Relaxed structures: Pnma Ni2Si(100) on P63/mmc Ti(0001)

2 cells of Ni2Si(100) on 7 of Ti(0001), with [01-1] along [5-4-10]; the film is strained by +4.8% and −4.0% in the plane and −0.2% along its normal. The learned potential PET-MAD placed the film on the substrate, for up to three pairs of terminations. DFT then relaxed up to 6 Å on each side of the interface, with the rest of the substrate held and the rest of the film rigid, and the same atoms of each slab alone.

The interface (40 Ni, 20 Si and 35 Ti atoms), relaxed in r2SCAN+rVV10:
95
Lattice="-1.465 7.6124 0 -5.86 -5.0749 0 0 0 35.84" pbc="T T F"
Ti -5.869 -1.69 7.115
Ti -2.939 -1.69 7.115
Ti -4.404 0.847 7.115
Ti -1.474 0.847 7.115
Ti -5.869 3.385 7.115
Ti -2.939 3.385 7.115
Ti -1.474 5.922 7.115
Ti -5.86 -3.384 9.287
Ti -4.395 -0.847 9.287
Ti -1.465 -0.847 9.287
Ti -5.86 1.691 9.287
Ti -2.93 1.691 9.287
Ti -4.395 4.228 9.287
Ti -1.465 4.228 9.287
Ti -5.86 -1.692 11.646
Ti -2.93 -1.692 11.646
Ti -4.395 0.846 11.646
Ti -1.465 0.846 11.646
Ti -5.86 3.383 11.646
Ti -2.93 3.383 11.646
Ti -1.465 5.921 11.646
Ti -1.436 -0.825 13.78
Ti -5.928 1.862 13.806
Ti -2.939 1.605 13.945
Ti -4.357 4.202 13.876
Ti -4.376 -1.005 13.957
Ti -6.027 -3.358 14.141
Ti -1.261 4.474 14.146
Ti -4.881 0.763 15.992
Ti -2.509 -1.843 16.072
Ti -2.728 3.306 16.058
Ti -1.524 6.801 16.089
Ti -5.463 3.599 16.454
Ti -5.732 -1.794 16.574
Ti -2.286 0.709 16.609
Ni -1.313 4.885 17.521
Ni -0.409 1.327 17.821
Ni -4.057 2.161 17.763
Ni -3.759 -1.348 17.959
Si -1.365 -0.96 18.529
Ni -3.575 4.475 18.476
Ni -6.396 2.027 18.573
Si -2.027 2.805 18.645
Si -5.083 0.275 18.685
Si -4.265 -3.44 19.124
Ni -2.798 0.672 19.279
Ni -5.803 -1.771 19.398
Ni -1.536 5.167 19.961
Ni -4.342 2.521 20.076
Ni -0.409 0.773 20.239
Ni -3.164 -1.66 20.287
Ni -4.852 0.1 20.984
Ni -1.899 2.662 20.96
Si -6.309 1.8 21.189
Si -3.349 4.343 21.22
Si -2.625 0.524 21.528
Si -5.556 -2.016 21.616
Ni -5.568 3.92 21.738
Ni -2.634 6.472 21.817
Ni -1.082 4.664 22.441
Ni -3.992 2.11 22.464
Ni -3.614 -1.294 22.709
Ni -0.685 1.248 22.698
Ni -6.445 1.99 23.522
Ni -3.515 4.528 23.522
Si -4.986 0.295 23.656
Si -2.056 2.833 23.656
Si -4.252 -3.509 24.036
Si -1.322 -0.972 24.036
Ni -5.716 -1.814 24.18
Ni -2.786 0.723 24.18
Ni -4.306 2.482 24.929
Ni -1.377 5.019 24.929
Ni -3.344 -1.597 25.152
Ni -0.414 0.941 25.152
Ni -4.857 0.151 26.004
Si -6.328 1.85 26.04
Ni -1.927 2.688 26.004
Si -3.398 4.388 26.04
Si -5.612 -1.938 26.534
Si -2.682 0.599 26.534
Ni -5.603 3.974 26.454
Ni -2.673 6.511 26.454
Ni -4.108 2.243 27.452
Ni -1.178 4.781 27.452
Ni -3.517 -1.397 27.646
Ni -0.587 1.141 27.646
Ni -6.414 1.948 28.337
Ni -3.484 4.486 28.337
Si -4.944 0.249 28.457
Si -2.014 2.787 28.457
Si -4.203 -3.565 28.744
Si -1.273 -1.027 28.744
Ni -5.675 -1.867 28.843
Ni -2.745 0.671 28.843

The strained slab of Pnma Ni2Si(100) alone (40 Ni and 20 Si atoms), relaxed in r2SCAN+rVV10:
60
Lattice="-1.465 7.6124 0 -5.86 -5.0749 0 0 0 25.6" pbc="T T F"
Ni -4.141 2.255 7.208
Ni -1.211 4.793 7.208
Ni -3.441 -1.511 7.42
Ni -0.511 1.026 7.42
Si -4.886 0.156 7.808
Si -1.956 2.693 7.808
Si -5.625 3.972 8.008
Si -2.695 6.509 8.008
Ni -6.325 1.818 8.319
Ni -3.395 4.356 8.319
Ni -5.655 -1.917 8.554
Ni -2.725 0.621 8.554
Ni -4.327 2.472 9.55
Ni -1.397 5.01 9.55
Ni -3.233 -1.762 9.801
Ni -0.303 0.775 9.802
Ni -4.818 0.079 10.219
Ni -1.888 2.616 10.219
Si -6.258 1.74 10.705
Si -3.328 4.277 10.705
Si -5.528 -2.063 10.818
Si -2.598 0.474 10.818
Ni -5.552 3.884 11.29
Ni -2.622 6.421 11.29
Ni -3.955 2.031 11.909
Ni -1.025 4.569 11.909
Ni -3.66 -1.257 12.159
Ni -0.73 1.28 12.159
Ni -6.466 1.981 12.993
Ni -3.536 4.519 12.993
Si -5.007 0.286 13.127
Si -2.077 2.824 13.127
Si -4.273 -3.518 13.507
Si -1.343 -0.981 13.507
Ni -5.737 -1.823 13.651
Ni -2.807 0.714 13.651
Ni -4.328 2.473 14.4
Ni -1.398 5.01 14.4
Ni -3.365 -1.606 14.623
Ni -0.435 0.932 14.623
Ni -4.878 0.142 15.476
Si -6.349 1.841 15.511
Ni -1.948 2.679 15.476
Si -3.419 4.379 15.511
Ni -5.624 3.965 15.925
Ni -2.694 6.502 15.925
Si -5.633 -1.947 16.005
Si -2.703 0.59 16.005
Ni -4.129 2.234 16.923
Ni -1.199 4.772 16.923
Ni -3.538 -1.406 17.117
Ni -0.608 1.132 17.117
Ni -6.435 1.94 17.808
Ni -3.505 4.477 17.808
Si -4.965 0.24 17.928
Si -2.035 2.778 17.928
Si -4.224 -3.574 18.215
Si -1.294 -1.036 18.215
Ni -5.696 -1.876 18.314
Ni -2.766 0.662 18.314

The interface (40 Ni, 20 Si and 35 Ti atoms), relaxed in r2SCAN+rVV10:
95
Lattice="-1.465 7.6124 0 -5.86 -5.0749 0 0 0 35.84" pbc="T T F"
Ti -5.869 -1.69 6.831
Ti -2.939 -1.69 6.831
Ti -4.404 0.847 6.831
Ti -1.474 0.847 6.831
Ti -5.869 3.385 6.831
Ti -2.939 3.385 6.831
Ti -1.474 5.922 6.831
Ti -5.86 -3.384 9.002
Ti -4.395 -0.847 9.002
Ti -1.465 -0.847 9.002
Ti -5.86 1.691 9.002
Ti -2.93 1.691 9.002
Ti -4.395 4.228 9.002
Ti -1.465 4.228 9.002
Ti -5.86 -1.692 11.362
Ti -2.93 -1.692 11.362
Ti -4.395 0.846 11.362
Ti -1.465 0.846 11.362
Ti -5.86 3.383 11.362
Ti -2.93 3.383 11.362
Ti -1.465 5.921 11.362
Ti -5.836 1.624 13.538
Ti -4.256 4.274 13.616
Ti -6.01 -3.35 13.65
Ti -4.379 -1.039 13.686
Ti -2.897 1.676 13.678
Ti -1.433 4.28 13.692
Ti -1.479 -0.753 13.773
Ti -5.905 3.416 15.55
Ti -4.405 0.728 15.762
Ti -1.361 6.095 15.944
Ti -2.892 -1.816 16.01
Ti -3.014 3.236 15.975
Ti -5.85 -1.693 16.072
Ti -1.41 0.87 16.505
Ni -4.97 2.354 17.479
Ni -2.235 4.713 17.604
Si -4.986 -3.517 17.973
Ni -3.541 0.393 18.03
Si -5.816 0.09 18.144
Si -1.955 -1.136 18.324
Ni -0.795 2.948 18.349
Ni -7.105 1.923 18.588
Si -2.954 2.543 18.674
Ni -4.334 4.373 18.804
Ni -4.514 -1.461 19.437
Ni -1.513 0.882 19.518
Ni -4.863 1.723 19.82
Ni -1.866 4.467 19.925
Ni -4.896 -3.919 20.325
Ni -2.061 -1.443 20.583
Si -6.364 -2.28 20.741
Si -3.473 0.233 20.741
Si -7.119 1.549 20.888
Si -4.189 4.03 21.051
Ni -5.684 -0.144 21.344
Ni -2.728 2.348 21.257
Ni -4.158 -1.994 21.949
Ni -1.132 0.568 21.951
Ni -5.226 2.275 22.221
Ni -2.285 4.796 22.281
Ni -3.661 0.456 23.042
Ni -0.731 2.994 23.042
Si -5.122 -3.767 23.176
Si -2.192 -1.23 23.176
Si -5.856 0.038 23.556
Si -2.926 2.575 23.556
Ni -4.391 4.265 23.687
Ni -1.461 6.803 23.687
Ni -4.45 -1.585 24.42
Ni -1.52 0.952 24.42
Ni -4.928 1.926 24.7
Ni -1.998 4.463 24.7
Ni -4.979 -3.924 25.486
Ni -2.049 -1.387 25.486
Si -3.515 0.299 25.526
Si -0.585 2.836 25.526
Si -4.249 4.114 26.013
Si -1.319 6.652 26.013
Ni -5.721 -0.114 26.065
Ni -2.791 2.423 26.065
Ni -4.19 -1.874 26.809
Ni -1.26 0.664 26.809
Ni -5.19 2.24 27.209
Ni -2.26 4.777 27.209
Ni -3.648 0.458 27.798
Ni -0.718 2.996 27.798
Si -5.149 -3.727 28.413
Si -2.219 -1.189 28.413
Si -5.862 0.057 28.367
Si -2.932 2.594 28.367
Ni -4.385 4.273 28.358
Ni -1.455 6.811 28.358
Ni -4.467 -1.556 29.1
Ni -1.537 0.982 29.1

The strained slab of Pnma Ni2Si(100) alone (40 Ni and 20 Si atoms), relaxed in r2SCAN+rVV10:
60
Lattice="-1.465 7.6124 0 -5.86 -5.0749 0 0 0 25.6" pbc="T T F"
Ni -5.183 2.224 7.003
Ni -2.253 4.761 7.003
Si -5.871 0.058 7.637
Si -2.941 2.595 7.637
Si -5.106 -3.784 7.716
Si -2.176 -1.247 7.716
Ni -3.636 0.435 7.77
Ni -0.706 2.973 7.77
Ni -4.373 4.249 8.287
Ni -1.443 6.787 8.287
Ni -4.452 -1.58 8.899
Ni -1.522 0.958 8.899
Ni -4.884 1.878 9.316
Ni -1.953 4.416 9.316
Ni -4.968 -3.949 10.011
Ni -2.038 -1.412 10.011
Si -3.494 0.273 10.133
Si -0.564 2.811 10.133
Si -4.197 4.043 10.526
Si -1.267 6.58 10.526
Ni -5.674 -0.171 10.72
Ni -2.744 2.366 10.72
Ni -4.127 -1.963 11.414
Ni -1.197 0.574 11.414
Ni -5.188 2.226 11.71
Ni -2.258 4.764 11.71
Ni -3.637 0.426 12.482
Ni -0.707 2.964 12.482
Si -5.098 -3.797 12.616
Si -2.168 -1.26 12.616
Si -5.832 0.008 12.996
Si -2.902 2.545 12.996
Ni -4.367 4.235 13.128
Ni -1.437 6.773 13.128
Ni -4.426 -1.616 13.86
Ni -1.496 0.922 13.86
Ni -4.904 1.896 14.141
Ni -1.974 4.433 14.141
Ni -4.955 -3.954 14.926
Ni -2.025 -1.417 14.926
Si -3.491 0.269 14.966
Si -0.561 2.806 14.966
Ni -5.697 -0.144 15.506
Ni -2.767 2.393 15.506
Si -4.225 4.084 15.453
Si -1.295 6.622 15.453
Ni -4.166 -1.904 16.249
Ni -1.236 0.634 16.249
Ni -5.166 2.21 16.649
Ni -2.236 4.747 16.649
Ni -3.624 0.428 17.238
Ni -0.694 2.966 17.238
Si -5.838 0.027 17.808
Si -2.908 2.564 17.808
Ni -4.361 4.243 17.798
Ni -1.431 6.78 17.798
Si -5.125 -3.757 17.853
Si -2.195 -1.219 17.853
Ni -4.442 -1.586 18.54
Ni -1.512 0.952 18.54

The interface (40 Ni, 20 Si and 35 Ti atoms), relaxed in r2SCAN+rVV10:
95
Lattice="-1.465 7.6124 0 -5.86 -5.0749 0 0 0 35.84" pbc="T T F"
Ti -5.869 -1.69 6.914
Ti -2.939 -1.69 6.914
Ti -4.404 0.847 6.914
Ti -1.474 0.847 6.914
Ti -5.869 3.385 6.914
Ti -2.939 3.385 6.914
Ti -1.474 5.922 6.914
Ti -5.86 -3.384 9.085
Ti -4.395 -0.847 9.085
Ti -1.465 -0.847 9.085
Ti -5.86 1.691 9.085
Ti -2.93 1.691 9.085
Ti -4.395 4.228 9.085
Ti -1.465 4.228 9.085
Ti -5.86 -1.692 11.444
Ti -2.93 -1.692 11.444
Ti -4.395 0.846 11.444
Ti -1.465 0.846 11.444
Ti -5.86 3.383 11.444
Ti -2.93 3.383 11.444
Ti -1.465 5.921 11.444
Ti -1.371 4.301 13.632
Ti -5.957 -3.366 13.738
Ti -2.888 1.578 13.676
Ti -4.42 4.352 13.679
Ti -4.396 -0.866 13.804
Ti -5.85 1.721 13.787
Ti -1.473 -0.85 13.912
Ti -2.889 3.341 15.612
Ti -5.774 3.47 15.893
Ti -5.904 -1.755 15.956
Ti -4.253 0.952 16.019
Ti -1.618 5.641 16.095
Ti -3.078 -1.481 16.357
Ti -1.137 0.66 16.456
Ni -2.231 2.529 17.826
Ni -5.293 -0.038 17.93
Si -3.585 4.325 17.902
Si -6.548 1.923 17.986
Ni -4.351 -3.549 18.231
Si -3.009 0.426 18.292
Ni -1.411 -1.189 18.442
Si -5.969 -2.11 18.483
Ni -4.431 2.101 19.078
Ni -1.518 4.575 19.201
Ni -3.827 -1.425 19.411
Ni -0.904 1.047 19.411
Ni -3.854 4.337 20.195
Si -5.27 0.131 20.336
Ni -6.787 1.745 20.262
Si -2.366 2.66 20.305
Si -4.583 -3.713 20.622
Si -1.665 -1.161 20.746
Ni -3.094 0.579 20.847
Ni -6.02 -1.98 20.87
Ni -4.693 2.312 21.619
Ni -1.757 4.819 21.66
Ni -3.626 -1.874 21.88
Ni -0.662 0.691 21.882
Ni -5.181 -0.079 22.633
Ni -2.259 2.449 22.616
Si -6.639 1.606 22.802
Si -3.712 4.14 22.799
Si -5.91 -2.194 23.186
Si -2.98 0.343 23.186
Ni -5.911 3.727 23.317
Ni -2.981 6.264 23.317
Ni -4.408 1.946 24.091
Ni -1.478 4.483 24.091
Ni -3.956 -1.494 24.32
Ni -1.026 1.043 24.32
Ni -6.815 1.786 25.066
Ni -3.885 4.323 25.066
Si -5.353 0.094 25.29
Si -2.423 2.632 25.29
Si -4.635 -3.69 25.589
Si -1.705 -1.153 25.589
Ni -6.099 -2.002 25.891
Ni -3.169 0.536 25.891
Ni -4.72 2.33 26.491
Ni -1.79 4.868 26.491
Ni -3.706 -1.803 26.693
Ni -0.776 0.734 26.693
Ni -5.28 0.012 27.601
Ni -2.35 2.55 27.601
Ni -4.573 -3.763 27.944
Ni -1.643 -1.226 27.944
Si -6.75 1.712 28.183
Si -3.82 4.249 28.183
Si -6.028 -2.083 28.28
Si -3.098 0.455 28.28
Ni -4.528 2.104 28.84
Ni -1.598 4.642 28.84
Ni -3.874 -1.61 29.005
Ni -0.944 0.928 29.005

The strained slab of Pnma Ni2Si(100) alone (40 Ni and 20 Si atoms), relaxed in r2SCAN+rVV10:
60
Lattice="-1.465 7.6124 0 -5.86 -5.0749 0 0 0 25.6" pbc="T T F"
Ni -5.252 -0.003 7.318
Ni -2.322 2.534 7.318
Si -6.731 1.7 7.384
Si -3.801 4.237 7.384
Ni -4.509 -3.828 7.689
Si -5.969 -2.136 7.683
Ni -1.579 -1.291 7.689
Si -3.039 0.402 7.683
Ni -4.478 2.064 8.424
Ni -1.548 4.602 8.423
Ni -3.869 -1.602 8.619
Ni -0.939 0.935 8.619
Si -5.29 0.047 9.626
Si -2.36 2.584 9.626
Ni -6.756 1.74 9.651
Ni -3.826 4.277 9.651
Si -4.588 -3.727 10.003
Si -1.658 -1.189 10.003
Ni -6.054 -2.029 10.129
Ni -3.124 0.509 10.129
Ni -4.657 2.274 10.947
Ni -1.727 4.811 10.947
Ni -3.647 -1.853 11.164
Ni -0.717 0.684 11.164
Ni -5.198 -0.073 11.938
Ni -2.268 2.464 11.938
Si -6.655 1.616 12.114
Si -3.725 4.154 12.114
Si -5.924 -2.186 12.487
Si -2.994 0.352 12.487
Ni -5.925 3.735 12.619
Ni -2.995 6.273 12.619
Ni -4.423 1.955 13.393
Ni -1.492 4.492 13.393
Ni -3.971 -1.485 13.622
Ni -1.041 1.052 13.622
Ni -6.83 1.795 14.368
Ni -3.9 4.332 14.368
Si -5.367 0.103 14.591
Si -2.437 2.64 14.591
Si -4.649 -3.681 14.89
Si -1.719 -1.144 14.89
Ni -6.113 -1.993 15.193
Ni -3.183 0.545 15.193
Ni -4.734 2.339 15.792
Ni -1.804 4.877 15.792
Ni -3.72 -1.794 15.995
Ni -0.79 0.743 15.995
Ni -5.294 0.021 16.902
Ni -2.364 2.559 16.902
Ni -4.587 -3.754 17.245
Ni -1.657 -1.217 17.245
Si -6.764 1.721 17.485
Si -3.834 4.258 17.485
Si -6.042 -2.074 17.582
Si -3.112 0.464 17.582
Ni -4.542 2.113 18.142
Ni -1.612 4.651 18.142
Ni -3.889 -1.601 18.307
Ni -0.958 0.936 18.307
